Relaxed crystal structures

KAuS5 (Ibam), relaxed in r2SCAN+rVV10:
{"group": "Ibam", "cell": {"a": 8.161, "b": 10.731, "c": 15.526}, "sites": [["K", "4c", 0, 0, 0], ["K", "4b", 0.5, 0, 0.25], ["Au", "8g", 0, 0.1372, 0.25], ["S", "16k", 0.2063, 0.1406, 0.1478], ["S", "16k", 0.212, 0.325, 0.1073], ["S", "8j", 0.0635, 0.343, 0]]}

KTl2TaS4 (I-42m), relaxed in r2SCAN+rVV10:
{"group": "I-42m", "cell": {"a": 7.655, "c": 7.653}, "sites": [["K", "2b", 0, 0, 0.5], ["Tl", "4c", 0, 0.5, 0], ["Ta", "2a", 0, 0, 0], ["S", "8i", 0.1744, 0.1744, 0.167]]}

K2TlTaS4 (Cmc21), relaxed in r2SCAN+rVV10:
{"group": "Cmc2_1", "cell": {"a": 10.573, "b": 11.186, "c": 7.657}, "sites": [["K", "8b", 0.2801, 0.0347, 0.012], ["Tl", "4a", 0, 0.2, 0.5102], ["Ta", "4a", 0, 0.2564, 0.0148], ["S", "4a", 0, 0.4029, 0.2227], ["S", "4a", 0, 0.0757, 0.1547], ["S", "8b", 0.174, 0.2727, 0.8417]]}

K2TlTaS4 (P21), no spin, relaxed in r2SCAN+rVV10:
{"group": "P2_1", "cell": {"a": 7.626, "b": 7.661, "c": 7.764, "beta": 92.68}, "sites": [["K", "2a", 0.2966, 0.0115, 0.2481], ["K", "2a", 0.7557, 0.012, 0.6722], ["Tl", "2a", 0.2208, 0.5111, 0.8189], ["Ta", "2a", 0.2581, 0.0147, 0.7474], ["S", "2a", 0.4032, 0.2212, 0.5965], ["S", "2a", 0.0707, 0.1565, 0.9213], ["S", "2a", 0.4535, 0.8496, 0.9075], ["S", "2a", 0.1039, 0.8328, 0.5657]]}

CsKAu2S2 (Amm2), relaxed in r2SCAN+rVV10:
{"group": "Amm2", "cell": {"a": 6.459, "b": 6.637, "c": 8.316}, "sites": [["K", "2a", 0, 0, 0.63], ["Cs", "2b", 0.5, 0, 0.3705], ["Au", "4c", 0.2505, 0, -0.0148], ["S", "2a", 0, 0, 0.1844], ["S", "2b", 0.5, 0, 0.7838]]}

K2TlTaS4 (P-421c), no spin, relaxed in r2SCAN+rVV10:
{"group": "P-42_1c", "cell": {"a": 7.617, "c": 7.79}, "sites": [["K", "4d", 0, 0.5, 0.4242], ["Tl", "2a", 0, 0, 0], ["Ta", "2b", 0, 0, 0.5], ["S", "8e", 0.3059, 0.3548, 0.1715]]}

K2S3 (Cmc21), relaxed in PBEsol:
{"group": "Cmc2_1", "cell": {"a": 7.177, "b": 9.986, "c": 7.28}, "sites": [["K", "4a", 0, 0.1021, 0.36], ["K", "4a", 0, 0.4193, 0.1322], ["S", "4a", 0, 0.2041, 0.8134], ["S", "8b", 0.2329, 0.1611, -0.0228]]}

K4Au6S5 (P-62c), relaxed in PBEsol:
{"group": "P-62c", "cell": {"a": 9.569, "c": 9.819}, "sites": [["K", "2a", 0, 0, 0], ["K", "6h", 0.4173, 0.068, 0.25], ["Au", "12i", 0.2866, 0.4486, 0.0853], ["S", "4f", "1/3", "2/3", 0.9502], ["S", "6h", 0.2269, 0.2558, 0.25]]}

KAsS2 (Cc), relaxed in r2SCAN+rVV10:
{"group": "Cc", "cell": {"a": 6.333, "b": 12.42, "c": 6.249, "beta": 91.98}, "sites": [["K", "4a", 0.645, 0.2046, 0.577], ["As", "4a", 0.1517, 0.0448, 0.6996], ["S", "4a", -0.08, 0.0481, -0.0265], ["S", "4a", 0.145, 0.2094, 0.5844]]}

KAsS2 (P21/c), no spin, relaxed in r2SCAN+rVV10:
{"group": "P2_1/c", "cell": {"a": 6.188, "b": 12.028, "c": 5.942, "beta": 99.13}, "sites": [["K", "4e", 0.4748, 0.8735, 0.7381], ["As", "4e", 0.9984, 0.8552, 0.1915], ["S", "4e", -0.0614, 0.8283, 0.5686], ["S", "4e", 0.3467, 0.8797, 0.2167]]}

K2TlSbS3 (P213), relaxed in PBEsol:
{"group": "P2_13", "cell": {"a": 9.352}, "sites": [["K", "4a", 0.5575, 0.5575, 0.5575], ["Tl", "4a", 0.8421, 0.8421, 0.8421], ["K", "4a", 0.0739, 0.0739, 0.0739], ["Sb", "4a", 0.2969, 0.2969, 0.2969], ["S", "12b", 0.0452, 0.2698, 0.3604]]}

K2TlAsS3 (P213), relaxed in PBEsol:
{"group": "P2_13", "cell": {"a": 9.278}, "sites": [["K", "4a", 0.5485, 0.5485, 0.5485], ["Tl", "4a", 0.8436, 0.8436, 0.8436], ["K", "4a", 0.0762, 0.0762, 0.0762], ["As", "4a", 0.293, 0.293, 0.293], ["S", "12b", 0.0575, 0.2774, 0.3551]]}

K2TlAsS3 (P213), relaxed in r2SCAN+rVV10:
{"group": "P2_13", "cell": {"a": 9.273}, "sites": [["K", "4a", 0.5523, 0.5523, 0.5523], ["Tl", "4a", 0.8392, 0.8392, 0.8392], ["K", "4a", 0.0752, 0.0752, 0.0752], ["As", "4a", 0.2916, 0.2916, 0.2916], ["S", "12b", 0.0567, 0.2756, 0.3549]]}
